Relaxed structures from a DFT study of these cases:
- the reaction HfCl* + F* + HCl(g) → HfCl2* + HF(g) at a top Hf atom (originally bonded to 6 F) on amorphous HfOF2
- the reaction HfCl2* + 2 F* → Hf vacancy + HfF2Cl2(g) at a top Hf atom (originally bonded to 6 F) on amorphous HfOF2
- the reaction Hf* + 4 F* → Hf vacancy + HfF4(g) at a top Hf atom (originally bonded to 6 F) on amorphous HfOF2
- the reaction Hf* + 4 F* + 2 HCl(g) → Hf vacancy + HfF2Cl2(g) + 2 HF(g) at a top Hf atom (originally bonded to 6 F) on amorphous HfOF2
- the reaction HfCl* + F* + SiCl4(g) → HfCl2* + SiFCl3(g) at a top Hf atom (originally bonded to 6 F) on amorphous HfOF2
- the reaction Hf* + 4 F* + 2 SiCl4(g) → Hf vacancy + HfF2Cl2(g) + 2 SiFCl3(g) at a top Hf atom (originally bonded to 6 F) on amorphous HfOF2
- a top Hf atom (originally bonded to 6 F) carrying 1 Cl (the surface has 1 F fewer) on amorphous HfOF2
- a top Hf atom (originally bonded to 6 F) carrying 2 Cl (the surface has 2 F fewer) on amorphous HfOF2

They can include metastable forms and reference structures, such as a clean host or a free molecule. Learned potentials proposed many of the starting structures, and made any amorphous part.

A slab (Cl2F50Hf26O26), relaxed in r2SCAN+rVV10 with the first 36 atoms held:
104
Lattice="11.8 0 0 0 11.8 0 0 0 32.5" pbc="T T F"
F 8.302 3.018 6
F 3.425 2.494 6.614
F 1.346 1.052 7.099
F 0.21 4.776 7.08
F 6.943 0.965 7.198
F 10.165 1.207 7.404
F 5.303 10.45 7.397
O 11.278 10.572 7.471
O 2.032 9.123 7.688
Hf 8.49 2.426 7.787
F 11.496 7.227 7.981
Hf 2.991 1.745 8.289
F 5.58 5.36 8.307
F 3.144 11.524 8.331
F 10.253 3.521 8.374
Hf 11.736 0.439 8.486
Hf 0.27 9.194 8.462
Hf 3.799 9.376 8.499
O 4.122 7.472 8.623
O 7.626 3.801 8.783
Hf 11.379 5.32 8.775
F 4.939 1.356 8.904
F 7.758 10.149 8.856
Hf 6.371 11.631 8.862
F 3.465 3.66 9.016
F 1.748 5.72 8.99
F 9.46 5.774 9.131
O 8.056 1.02 9.328
O 1.35 1.747 9.431
Hf 3.831 5.732 9.371
F 10.28 8.85 9.618
Hf 7.201 5.455 9.745
O 7.505 7.398 9.68
O 0.691 10.729 9.743
O 5.174 10.18 9.813
O 10.751 1.074 10.111
F 0.094 4.137 10.302
F 2.733 9.266 10.291
Hf 8.419 8.893 10.488
F 11.507 6.667 10.559
O 5.391 5.484 10.718
F 6.312 0.161 10.898
F 9.16 10.902 10.992
Hf 8.925 1.125 11.124
F 3.426 11.644 11.095
Hf 0.337 2.271 11.213
F 3.135 6.346 11.175
F 7.223 2.509 11.415
F 9.811 2.902 11.362
F 8.009 5.127 11.567
Hf 1.579 10.551 11.617
O 2.158 2.978 11.678
F 4.786 8.201 11.689
O 7.037 9.571 11.784
Hf 5.078 10.381 11.864
F 4.707 2.58 12.08
O 0.466 9.018 12.13
O 9.22 8.141 12.175
O 0.805 0.509 12.258
Hf 11.168 7.354 12.463
Hf 4.893 6.278 12.551
F 7.789 0.714 12.869
F 10.199 0.771 12.889
O 3.188 10.077 12.904
F 5.296 0.325 13.092
O 11.696 2.946 13.1
F 6.112 4.411 13.121
O 10.08 5.618 13.112
O 6.741 6.875 13.124
Hf 6.365 2.163 13.233
Hf 3.06 3.08 13.319
O 0.752 6.081 13.312
O 3.548 5 13.401
Hf 7.513 8.72 13.589
F 8.066 3.204 13.765
Hf 8.099 5.377 13.797
O 5.633 9.524 13.821
F 8.825 10.329 13.988
O 4.037 7.281 14.146
Hf 11.768 1.068 14.173
F 2.033 1.587 14.335
Hf 11.38 4.572 14.281
F 11.021 8.136 14.411
F 4.767 2.544 14.493
Hf 3.766 9.223 14.568
F 1.733 4.059 14.673
Hf 2.336 6.228 14.708
F 8.585 7.259 14.668
O 0.592 11.064 14.788
O 1.913 8.275 15.046
F 9.608 4.59 15.255
F 10.067 0.496 15.421
F 7.077 5.181 15.396
F 11.502 2.628 15.489
Cl 6.9 0.991 15.605
Hf 0.336 9.366 15.629
F 7.419 9.423 15.707
F 0.39 5.789 15.755
Hf 8.591 11.039 15.98
F 10.151 9.748 16.221
F 3.76 10.256 16.173
F 3.035 5.744 16.401
F 0.759 9.462 17.461
Cl 8.439 11.254 18.272

A slab (Cl2F50Hf26O26), relaxed in r2SCAN+rVV10 with the first 36 atoms held:
104
Lattice="11.8 0 0 0 11.8 0 0 0 32.5" pbc="T T F"
F 8.302 3.018 6
F 3.425 2.494 6.614
F 1.346 1.052 7.099
F 0.21 4.776 7.08
F 6.943 0.965 7.198
F 10.165 1.207 7.404
F 5.303 10.45 7.397
O 11.278 10.572 7.471
O 2.032 9.123 7.688
Hf 8.49 2.426 7.787
F 11.496 7.227 7.981
Hf 2.991 1.745 8.289
F 5.58 5.36 8.307
F 3.144 11.524 8.331
F 10.253 3.521 8.374
Hf 11.736 0.439 8.486
Hf 0.27 9.194 8.462
Hf 3.799 9.376 8.499
O 4.122 7.472 8.623
O 7.626 3.801 8.783
Hf 11.379 5.32 8.775
F 4.939 1.356 8.904
F 7.758 10.149 8.856
Hf 6.371 11.631 8.862
F 3.465 3.66 9.016
F 1.748 5.72 8.99
F 9.46 5.774 9.131
O 8.056 1.02 9.328
O 1.35 1.747 9.431
Hf 3.831 5.732 9.371
F 10.28 8.85 9.618
Hf 7.201 5.455 9.745
O 7.505 7.398 9.68
O 0.691 10.729 9.743
O 5.174 10.18 9.813
O 10.751 1.074 10.111
F 0.121 4.136 10.294
F 2.728 9.269 10.292
Hf 8.415 8.898 10.486
F 11.491 6.667 10.576
O 5.386 5.479 10.723
F 6.282 0.167 10.898
F 9.155 10.896 10.974
Hf 8.938 1.131 11.116
F 3.427 11.646 11.1
Hf 0.351 2.274 11.217
F 3.116 6.314 11.181
F 9.815 2.918 11.34
F 7.244 2.489 11.488
F 8.005 5.118 11.565
Hf 1.566 10.554 11.618
O 2.175 2.97 11.738
F 4.762 8.184 11.668
O 7.017 9.554 11.775
Hf 5.061 10.369 11.86
O 0.437 9.034 12.146
F 4.75 2.507 12.159
O 9.197 8.148 12.183
O 0.832 0.523 12.262
Hf 11.14 7.366 12.474
Hf 4.869 6.271 12.552
F 7.83 0.637 12.827
F 10.241 0.759 12.825
O 3.16 10.083 12.902
F 5.341 0.258 13.149
O 11.674 2.963 13.09
O 10.065 5.619 13.118
O 6.713 6.836 13.127
F 6.149 4.354 13.151
Hf 6.423 2.071 13.319
O 0.733 6.113 13.327
Hf 3.119 3.062 13.356
O 3.576 4.988 13.443
Hf 7.463 8.683 13.575
Hf 8.082 5.34 13.81
O 5.586 9.487 13.788
F 8.09 3.138 13.858
O 3.98 7.301 14.124
F 8.65 10.334 14.056
Hf 11.775 1.109 14.166
Hf 11.378 4.582 14.285
F 2.049 1.603 14.357
F 10.942 8.184 14.432
F 4.844 2.459 14.575
F 8.562 7.236 14.648
Hf 3.713 9.241 14.574
F 1.735 4.079 14.658
Hf 2.31 6.25 14.722
O 0.559 11.112 14.82
F 7.132 0.883 15.123
O 1.854 8.316 15.069
F 9.982 0.713 15.275
F 9.608 4.588 15.264
F 7.079 5.179 15.422
F 11.554 2.672 15.496
Hf 0.244 9.41 15.637
F 0.377 5.795 15.766
Hf 8.466 11.346 15.911
F 3.724 10.319 16.15
F 10.085 10.09 16.194
Cl 7.101 9.339 16.262
F 3.017 5.79 16.419
F 0.607 9.415 17.483
Cl 8.375 0.298 18.085

A slab (Cl2F50Hf26O26), relaxed in r2SCAN+rVV10 with the first 36 atoms held:
104
Lattice="11.8 0 0 0 11.8 0 0 0 32.5" pbc="T T F"
F 8.302 3.018 6
F 3.425 2.494 6.614
F 1.346 1.052 7.099
F 0.21 4.776 7.08
F 6.943 0.965 7.198
F 10.165 1.207 7.404
F 5.303 10.45 7.397
O 11.278 10.572 7.471
O 2.032 9.123 7.688
Hf 8.49 2.426 7.787
F 11.496 7.227 7.981
Hf 2.991 1.745 8.289
F 5.58 5.36 8.307
F 3.144 11.524 8.331
F 10.253 3.521 8.374
Hf 11.736 0.439 8.486
Hf 0.27 9.194 8.462
Hf 3.799 9.376 8.499
O 4.122 7.472 8.623
O 7.626 3.801 8.783
Hf 11.379 5.32 8.775
F 4.939 1.356 8.904
F 7.758 10.149 8.856
Hf 6.371 11.631 8.862
F 3.465 3.66 9.016
F 1.748 5.72 8.99
F 9.46 5.774 9.131
O 8.056 1.02 9.328
O 1.35 1.747 9.431
Hf 3.831 5.732 9.371
F 10.28 8.85 9.618
Hf 7.201 5.455 9.745
O 7.505 7.398 9.68
O 0.691 10.729 9.743
O 5.174 10.18 9.813
O 10.751 1.074 10.111
F 0.093 4.138 10.302
F 2.733 9.269 10.291
Hf 8.421 8.894 10.483
F 11.5 6.67 10.569
O 5.39 5.482 10.719
F 6.318 0.157 10.901
F 9.156 10.9 10.996
Hf 8.924 1.124 11.129
F 3.429 11.648 11.098
Hf 0.338 2.271 11.212
F 3.13 6.344 11.174
F 7.223 2.5 11.422
F 9.81 2.901 11.362
F 8.011 5.122 11.564
Hf 1.578 10.552 11.617
O 2.158 2.983 11.678
F 4.783 8.197 11.685
O 7.035 9.563 11.777
Hf 5.076 10.385 11.864
F 4.709 2.571 12.085
O 0.462 9.022 12.129
O 9.216 8.154 12.18
O 0.812 0.513 12.255
Hf 4.882 6.277 12.549
Hf 11.167 7.361 12.475
F 7.795 0.711 12.885
F 10.207 0.756 12.877
O 3.186 10.073 12.901
F 5.305 0.324 13.102
O 11.694 2.948 13.097
F 6.117 4.391 13.124
O 10.087 5.613 13.105
O 6.734 6.854 13.121
Hf 6.368 2.16 13.245
Hf 3.063 3.08 13.318
O 0.753 6.095 13.319
O 3.549 5.001 13.405
Hf 7.495 8.692 13.571
F 8.082 3.195 13.761
Hf 8.106 5.361 13.792
O 5.629 9.531 13.8
O 4.039 7.285 14.148
Hf 11.772 1.075 14.172
F 8.7 10.293 14.151
F 2.038 1.592 14.334
Hf 11.386 4.574 14.282
F 11.015 8.17 14.423
F 4.764 2.538 14.498
F 8.607 7.241 14.632
Hf 3.766 9.231 14.569
F 1.736 4.065 14.67
Hf 2.338 6.235 14.714
O 0.6 11.074 14.789
O 1.913 8.281 15.044
F 9.612 4.587 15.252
F 10.075 0.534 15.397
F 7.085 5.18 15.393
F 11.518 2.642 15.488
Hf 0.347 9.383 15.644
Cl 6.918 1.052 15.656
F 0.392 5.792 15.758
F 3.698 10.3 16.148
Hf 8.615 11.126 16.115
Cl 7.124 9.198 16.321
F 10.192 9.836 16.297
F 3.036 5.753 16.408
F 0.809 9.459 17.468
F 8.73 11.545 17.931

A slab (Cl2F50Hf26O26), relaxed in r2SCAN+rVV10 with the first 36 atoms held:
104
Lattice="11.8 0 0 0 11.8 0 0 0 32.5" pbc="T T F"
F 8.302 3.018 6
F 3.425 2.494 6.614
F 1.346 1.052 7.099
F 0.21 4.776 7.08
F 6.943 0.965 7.198
F 10.165 1.207 7.404
F 5.303 10.45 7.397
O 11.278 10.572 7.471
O 2.032 9.123 7.688
Hf 8.49 2.426 7.787
F 11.496 7.227 7.981
Hf 2.991 1.745 8.289
F 5.58 5.36 8.307
F 3.144 11.524 8.331
F 10.253 3.521 8.374
Hf 11.736 0.439 8.486
Hf 0.27 9.194 8.462
Hf 3.799 9.376 8.499
O 4.122 7.472 8.623
O 7.626 3.801 8.783
Hf 11.379 5.32 8.775
F 4.939 1.356 8.904
F 7.758 10.149 8.856
Hf 6.371 11.631 8.862
F 3.465 3.66 9.016
F 1.748 5.72 8.99
F 9.46 5.774 9.131
O 8.056 1.02 9.328
O 1.35 1.747 9.431
Hf 3.831 5.732 9.371
F 10.28 8.85 9.618
Hf 7.201 5.455 9.745
O 7.505 7.398 9.68
O 0.691 10.729 9.743
O 5.174 10.18 9.813
O 10.751 1.074 10.111
F 0.119 4.13 10.294
F 2.733 9.27 10.291
Hf 8.419 8.896 10.489
F 11.485 6.659 10.581
O 5.39 5.475 10.718
F 6.264 0.182 10.889
F 9.171 10.9 10.97
Hf 8.937 1.129 11.111
F 3.416 11.647 11.098
Hf 0.345 2.27 11.223
F 3.13 6.315 11.184
F 9.818 2.913 11.346
F 7.246 2.502 11.467
F 8.004 5.129 11.57
Hf 1.565 10.553 11.616
O 2.169 2.945 11.733
F 4.779 8.178 11.666
O 7.036 9.586 11.778
Hf 5.057 10.367 11.853
F 4.737 2.539 12.138
O 0.451 9.023 12.125
O 9.207 8.154 12.186
O 0.793 0.505 12.276
Hf 11.15 7.371 12.484
Hf 4.897 6.258 12.555
F 7.8 0.629 12.803
F 10.192 0.777 12.874
O 3.162 10.075 12.898
F 5.308 0.272 13.126
O 11.668 2.952 13.103
F 6.127 4.416 13.143
O 10.054 5.639 13.141
O 6.737 6.881 13.126
Hf 6.402 2.085 13.281
O 0.732 6.083 13.319
Hf 3.096 3.047 13.361
O 3.561 4.972 13.421
Hf 7.494 8.738 13.587
F 8.05 3.17 13.84
Hf 8.075 5.383 13.82
O 5.592 9.487 13.771
F 8.829 10.33 14.021
O 4.018 7.266 14.133
Hf 11.738 1.082 14.182
Hf 11.364 4.577 14.288
F 2.015 1.577 14.359
F 11.001 8.18 14.432
F 4.828 2.477 14.551
Hf 3.739 9.208 14.554
F 1.727 4.052 14.668
Hf 2.325 6.216 14.7
F 8.538 7.294 14.699
O 0.5 11.078 14.842
F 7.05 0.929 15.045
O 1.887 8.275 15.019
F 9.596 4.59 15.271
F 9.932 0.608 15.37
F 7.069 5.203 15.428
F 11.498 2.637 15.501
F 7.222 9.645 15.644
Hf 0.341 9.371 15.685
F 0.383 5.783 15.762
Hf 8.307 11.325 15.837
F 3.813 10.269 16.137
F 3.017 5.758 16.404
Cl 9.928 9.696 16.905
F 1.051 9.474 17.428
Cl 7.697 0.183 17.963

A slab (Cl2F50Hf26O26), relaxed in r2SCAN+rVV10 with the first 36 atoms held:
104
Lattice="11.8 0 0 0 11.8 0 0 0 32.5" pbc="T T F"
F 8.302 3.018 6
F 3.425 2.494 6.614
F 1.346 1.052 7.099
F 0.21 4.776 7.08
F 6.943 0.965 7.198
F 10.165 1.207 7.404
F 5.303 10.45 7.397
O 11.278 10.572 7.471
O 2.032 9.123 7.688
Hf 8.49 2.426 7.787
F 11.496 7.227 7.981
Hf 2.991 1.745 8.289
F 5.58 5.36 8.307
F 3.144 11.524 8.331
F 10.253 3.521 8.374
Hf 11.736 0.439 8.486
Hf 0.27 9.194 8.462
Hf 3.799 9.376 8.499
O 4.122 7.472 8.623
O 7.626 3.801 8.783
Hf 11.379 5.32 8.775
F 4.939 1.356 8.904
F 7.758 10.149 8.856
Hf 6.371 11.631 8.862
F 3.465 3.66 9.016
F 1.748 5.72 8.99
F 9.46 5.774 9.131
O 8.056 1.02 9.328
O 1.35 1.747 9.431
Hf 3.831 5.732 9.371
F 10.28 8.85 9.618
Hf 7.201 5.455 9.745
O 7.505 7.398 9.68
O 0.691 10.729 9.743
O 5.174 10.18 9.813
O 10.751 1.074 10.111
F 0.099 4.174 10.299
F 2.799 9.287 10.322
Hf 8.429 8.898 10.439
F 11.409 6.571 10.551
O 5.39 5.486 10.727
F 6.308 0.144 10.889
F 9.181 10.879 11.004
Hf 8.952 1.104 11.121
Hf 0.368 2.319 11.158
F 3.14 6.347 11.189
F 3.424 11.581 11.203
F 7.272 2.475 11.443
F 9.841 2.872 11.435
O 2.2 3.092 11.622
F 8.01 5.111 11.564
F 4.864 8.184 11.713
O 0.52 8.751 11.84
O 7.046 9.533 11.775
Hf 5.032 10.317 11.847
Hf 1.531 10.463 11.752
O 0.896 0.614 12.056
F 4.719 2.483 12.065
O 9.209 8.128 12.166
Hf 11.206 7.254 12.458
Hf 4.851 6.251 12.567
F 7.812 0.614 12.843
F 10.202 0.669 12.996
O 3.267 9.934 12.967
F 5.324 0.223 13.078
O 11.79 2.868 13.083
F 6.146 4.313 13.12
O 10.07 5.507 13.143
Hf 6.371 2.079 13.236
O 6.72 6.778 13.153
Hf 3.069 3.04 13.273
O 0.739 5.987 13.331
O 3.584 4.957 13.445
Hf 7.588 8.536 13.453
O 0.65 10.686 13.693
F 8.059 3.084 13.845
Hf 8.103 5.242 13.83
Hf 0.134 0.917 14.002
O 5.771 9.552 13.99
O 3.94 7.338 14.066
F 2.15 1.44 14.27
Hf 11.367 4.432 14.311
F 11.031 8.325 14.265
F 4.78 2.482 14.478
F 1.758 3.946 14.678
Hf 2.314 6.16 14.72
F 8.612 7.178 14.654
Hf 3.635 9.208 14.763
F 8.122 9.992 14.875
F 6.747 0.939 15.033
O 1.838 8.151 15.08
F 9.583 4.484 15.281
F 11.389 2.454 15.373
F 7.071 5.144 15.425
Hf 0.42 9.593 15.382
F 4.439 11.235 15.417
Hf 6.365 10.834 15.615
F 11.539 11.626 15.729
F 0.398 5.625 15.766
F 2.244 10.352 15.961
F 3.077 5.707 16.395
Cl 5.242 8.788 16.736
F 11.132 9.234 16.896
Cl 7.25 11.255 17.715

A slab (Cl2F50Hf26O26), relaxed in r2SCAN+rVV10 with the first 36 atoms held:
104
Lattice="11.8 0 0 0 11.8 0 0 0 32.5" pbc="T T F"
F 8.302 3.018 6
F 3.425 2.494 6.614
F 1.346 1.052 7.099
F 0.21 4.776 7.08
F 6.943 0.965 7.198
F 10.165 1.207 7.404
F 5.303 10.45 7.397
O 11.278 10.572 7.471
O 2.032 9.123 7.688
Hf 8.49 2.426 7.787
F 11.496 7.227 7.981
Hf 2.991 1.745 8.289
F 5.58 5.36 8.307
F 3.144 11.524 8.331
F 10.253 3.521 8.374
Hf 11.736 0.439 8.486
Hf 0.27 9.194 8.462
Hf 3.799 9.376 8.499
O 4.122 7.472 8.623
O 7.626 3.801 8.783
Hf 11.379 5.32 8.775
F 4.939 1.356 8.904
F 7.758 10.149 8.856
Hf 6.371 11.631 8.862
F 3.465 3.66 9.016
F 1.748 5.72 8.99
F 9.46 5.774 9.131
O 8.056 1.02 9.328
O 1.35 1.747 9.431
Hf 3.831 5.732 9.371
F 10.28 8.85 9.618
Hf 7.201 5.455 9.745
O 7.505 7.398 9.68
O 0.691 10.729 9.743
O 5.174 10.18 9.813
O 10.751 1.074 10.111
F 0.089 4.172 10.301
F 2.802 9.292 10.323
Hf 8.432 8.895 10.446
F 11.417 6.574 10.546
O 5.389 5.488 10.727
F 6.311 0.143 10.893
F 9.17 10.882 11.01
Hf 8.95 1.109 11.122
Hf 0.368 2.316 11.156
F 3.141 6.359 11.187
F 3.44 11.588 11.213
F 7.261 2.485 11.418
F 9.845 2.872 11.443
O 2.2 3.101 11.596
F 8.01 5.111 11.563
F 4.869 8.189 11.726
O 0.519 8.751 11.843
O 7.044 9.53 11.782
Hf 5.038 10.321 11.844
Hf 1.536 10.459 11.755
O 0.904 0.611 12.055
F 4.701 2.466 12.052
O 9.208 8.116 12.164
Hf 11.206 7.248 12.456
Hf 4.847 6.252 12.566
F 7.816 0.66 12.852
F 10.212 0.672 12.988
O 3.282 9.927 12.965
F 5.369 0.213 13.104
O 0.015 2.866 13.085
F 6.131 4.312 13.104
O 10.078 5.497 13.134
Hf 6.364 2.116 13.22
O 6.717 6.771 13.15
Hf 3.045 3.042 13.259
O 0.742 5.977 13.326
O 3.572 4.958 13.435
Hf 7.577 8.534 13.461
O 0.664 10.681 13.7
F 8.073 3.104 13.805
Hf 8.11 5.246 13.82
Hf 0.138 0.908 14.003
O 5.816 9.56 14.04
O 3.952 7.334 14.083
F 2.149 1.438 14.27
Hf 11.368 4.428 14.309
F 11.042 8.294 14.273
F 4.751 2.501 14.455
F 8.61 7.152 14.649
F 1.761 3.945 14.691
Hf 2.313 6.153 14.72
Hf 3.613 9.198 14.772
F 6.717 1.068 15.059
O 1.829 8.145 15.059
Cl 8.597 10.212 15.07
F 9.585 4.486 15.277
F 4.321 11.295 15.321
F 11.38 2.445 15.367
F 7.062 5.111 15.405
Hf 0.407 9.582 15.388
Hf 6.245 10.97 15.606
F 11.539 11.617 15.732
F 0.394 5.628 15.761
F 2.22 10.318 15.998
F 3.065 5.718 16.404
Cl 5.156 8.915 16.788
F 11.172 9.208 16.936
F 6.742 11.352 17.374
